Relaxed structures: Mg2NbRh4In

In Mg2NbRh4In, one Rh atom in 16 was replaced by Ni, Pt or Au. All runs used one cell of 32 atoms, in which the atoms and the lattice relaxed.

Mg2NbRh4In (P4/mmm), relaxed in PBEsol:
{"group": "P4/mmm", "cell": {"a": 4.345, "c": 6.438}, "sites": [["In", "1c", 0.5, 0.5, 0], ["Mg", "1a", 0, 0, 0], ["Mg", "1d", 0.5, 0.5, 0.5], ["Nb", "1b", 0, 0, 0.5], ["Rh", "4i", 0, 0.5, 0.2597]]}

Ni substituting for Rh in Mg2NbRh4In (P4/mmm), 1 in 16, relaxed in r2SCAN:
32
Lattice="0 8.7638 0 -8.7462 0 0 4.3731 4.3819 6.4036" pbc="T T T"
Mg 0 0.018 0.008
In -6.594 2.191 0.022
In -2.152 2.191 0.022
Mg 0 4.364 0.008
Rh 0 6.573 1.648
Rh -4.373 2.191 1.65
Ni 0 2.191 1.71
Rh -6.575 4.382 1.659
Rh -2.171 4.382 1.659
Rh -4.373 6.573 1.656
Rh -6.575 8.764 1.659
Rh -2.171 8.764 1.659
Mg -2.175 2.191 3.189
Mg 2.175 2.191 3.189
Nb -4.373 4.381 3.202
Nb 0 4.381 3.2
Mg -2.183 6.573 3.202
Mg 2.183 6.573 3.202
Nb -4.373 8.765 3.202
Nb 0 8.764 3.2
Rh -2.191 4.386 4.745
Rh 2.191 4.386 4.745
Rh -4.373 6.573 4.729
Rh -2.191 8.759 4.745
Rh 2.191 8.759 4.745
Rh -4.373 10.955 4.739
Rh 0 10.955 4.718
Rh 0 6.573 4.752
Mg 0 4.383 6.4
Mg 0 8.763 6.4
In -2.183 10.955 6.396
In 2.183 10.955 6.396

Ni substituting for Rh in Mg2NbRh4In (P4/mmm), 1 in 16, relaxed in PBEsol:
32
Lattice="0 8.6963 0 -8.6774 0 0 4.3387 4.3482 6.4195" pbc="T T T"
Mg 0 0.019 0.009
In -6.544 2.174 0.023
In -2.133 2.174 0.023
Mg 0 4.329 0.009
Rh -4.339 2.174 1.656
Ni 0 2.174 1.717
Rh -6.522 4.349 1.666
Rh -2.156 4.349 1.666
Rh -4.339 6.522 1.663
Rh 0 6.522 1.655
Rh -6.522 8.695 1.666
Rh -2.156 8.695 1.666
Mg -2.156 2.174 3.195
Mg 2.156 2.174 3.195
Nb -4.339 4.347 3.209
Nb 0 4.349 3.209
Mg -2.165 6.522 3.209
Mg 2.165 6.522 3.209
Nb -4.339 8.698 3.209
Nb 0 8.696 3.209
Rh -4.339 6.522 4.733
Rh -4.339 10.87 4.746
Rh 0 10.87 4.73
Rh -2.174 4.352 4.754
Rh 2.174 4.352 4.754
Rh 0 6.522 4.763
Rh -2.174 8.692 4.754
Rh 2.174 8.692 4.754
Mg 0 4.349 6.417
Mg 0 8.696 6.417
In -2.167 10.87 6.412
In 2.167 10.87 6.412

Pt substituting for Rh in Mg2NbRh4In (P4/mmm), 1 in 16, relaxed in r2SCAN:
32
Lattice="0 8.7722 0 -8.7588 0 0 4.3794 4.3861 6.4422" pbc="T T T"
Mg -4.379 4.394 0.006
Mg -4.379 8.764 0.006
Rh -4.379 2.193 1.674
Pt 0 2.193 1.661
Rh -6.575 4.387 1.672
Rh -2.184 4.387 1.672
Rh -4.379 6.579 1.672
Rh 0 6.579 1.671
Rh -6.575 8.771 1.672
Rh -2.184 8.771 1.672
Nb -4.379 4.387 3.22
Nb 0 4.417 3.246
Mg -6.561 6.579 3.217
Mg -2.198 6.579 3.217
Nb 0 8.741 3.246
Nb -4.379 8.772 3.22
Mg -2.193 10.965 3.226
Mg 2.193 10.965 3.226
Rh -2.189 4.388 4.77
Rh 2.189 4.388 4.77
Rh -4.379 6.579 4.771
Rh 0 6.579 4.773
Rh -2.189 8.771 4.77
Rh 2.189 8.771 4.77
Rh -4.379 10.965 4.766
Rh 0 10.965 4.767
In -2.171 6.579 6.431
In 2.171 6.579 6.431
Mg -4.379 8.782 6.433
In -2.189 10.965 6.439
In 2.189 10.965 6.439
Mg -4.379 13.149 6.433

Pt substituting for Rh in Mg2NbRh4In (P4/mmm), 1 in 16, relaxed in PBEsol:
32
Lattice="0 8.6908 0 -8.6769 0 0 4.3385 4.3454 6.4784" pbc="T T T"
Mg -4.338 4.353 0.007
Mg -4.338 8.683 0.007
Rh -4.338 2.173 1.688
Pt 0 2.173 1.672
Rh -6.516 4.345 1.686
Rh -2.161 4.345 1.686
Rh -4.338 6.518 1.685
Rh 0 6.518 1.686
Rh -6.516 8.691 1.686
Rh -2.161 8.691 1.686
Nb -4.338 4.346 3.237
Mg -6.5 6.518 3.235
Mg -2.177 6.518 3.235
Nb -4.338 8.69 3.237
Mg -2.172 10.863 3.245
Mg 2.172 10.863 3.245
Nb 0 4.376 3.267
Nb 0 8.66 3.267
Rh -2.169 4.347 4.792
Rh 2.169 4.347 4.792
Rh -4.338 6.518 4.79
Rh 0 6.518 4.797
Rh -2.169 8.69 4.792
Rh 2.169 8.69 4.792
Rh -4.338 10.863 4.787
Rh 0 10.863 4.791
In -2.152 6.518 6.467
In 2.152 6.518 6.467
Mg -4.338 8.701 6.468
In -2.169 10.863 6.476
In 2.169 10.863 6.476
Mg -4.338 13.026 6.468

Au substituting for Rh in Mg2NbRh4In (P4/mmm), 1 in 16, relaxed in r2SCAN:
32
Lattice="0 8.8045 0 -8.7748 0 0 4.3874 4.4023 6.4494" pbc="T T T"
Mg -4.387 4.421 0.013
Mg -4.387 8.786 0.013
Au 0 2.201 1.641
Rh -4.387 2.201 1.679
Rh -6.591 4.408 1.679
Rh -2.183 4.408 1.679
Rh -4.387 6.603 1.678
Rh 0 6.603 1.671
Rh -6.591 8.799 1.679
Rh -2.183 8.799 1.679
Nb -4.387 4.408 3.218
Mg -6.565 6.603 3.217
Mg -2.21 6.603 3.217
Nb -4.387 8.798 3.218
Mg -6.57 11.006 3.24
Mg -2.205 11.006 3.24
Nb 0 4.464 3.274
Nb 0 8.742 3.274
Rh -2.194 4.406 4.776
Rh 2.194 4.406 4.776
Rh -4.387 6.603 4.77
Rh 0 6.603 4.777
Rh -2.194 8.801 4.776
Rh 2.194 8.801 4.776
Rh -4.387 11.006 4.767
Rh 0 11.006 4.76
In -2.155 6.603 6.428
In 2.155 6.603 6.428
Mg -4.387 8.834 6.426
In -2.187 11.006 6.446
In 2.187 11.006 6.446
Mg -4.387 13.177 6.426

Au substituting for Rh in Mg2NbRh4In (P4/mmm), 1 in 16, relaxed in PBEsol:
32
Lattice="0 8.715 0 -8.6839 0 0 4.342 4.3575 6.4971" pbc="T T T"
Mg -4.342 4.375 0.014
Mg -4.342 8.697 0.014
Rh -4.342 2.179 1.694
Au 0 2.179 1.659
Rh -6.525 4.362 1.696
Rh -2.159 4.362 1.696
Rh -4.342 6.536 1.694
Rh 0 6.536 1.69
Rh -6.525 8.711 1.696
Rh -2.159 8.711 1.696
Nb -4.342 4.362 3.24
Mg -6.499 6.536 3.241
Mg -2.185 6.536 3.241
Nb -4.342 8.711 3.24
Nb 0 4.42 3.305
Nb 0 8.653 3.305
Mg -2.179 10.894 3.263
Mg 2.179 10.894 3.263
Rh -2.172 4.361 4.806
Rh 2.172 4.361 4.806
Rh -4.342 6.536 4.793
Rh 0 6.536 4.813
Rh -2.172 8.712 4.806
Rh 2.172 8.712 4.806
Rh -4.342 10.894 4.792
Rh 0 10.894 4.795
In -2.138 6.536 6.476
In 2.138 6.536 6.476
Mg -4.342 8.743 6.471
In -2.167 10.894 6.494
In 2.167 10.894 6.494
Mg -4.342 13.044 6.471
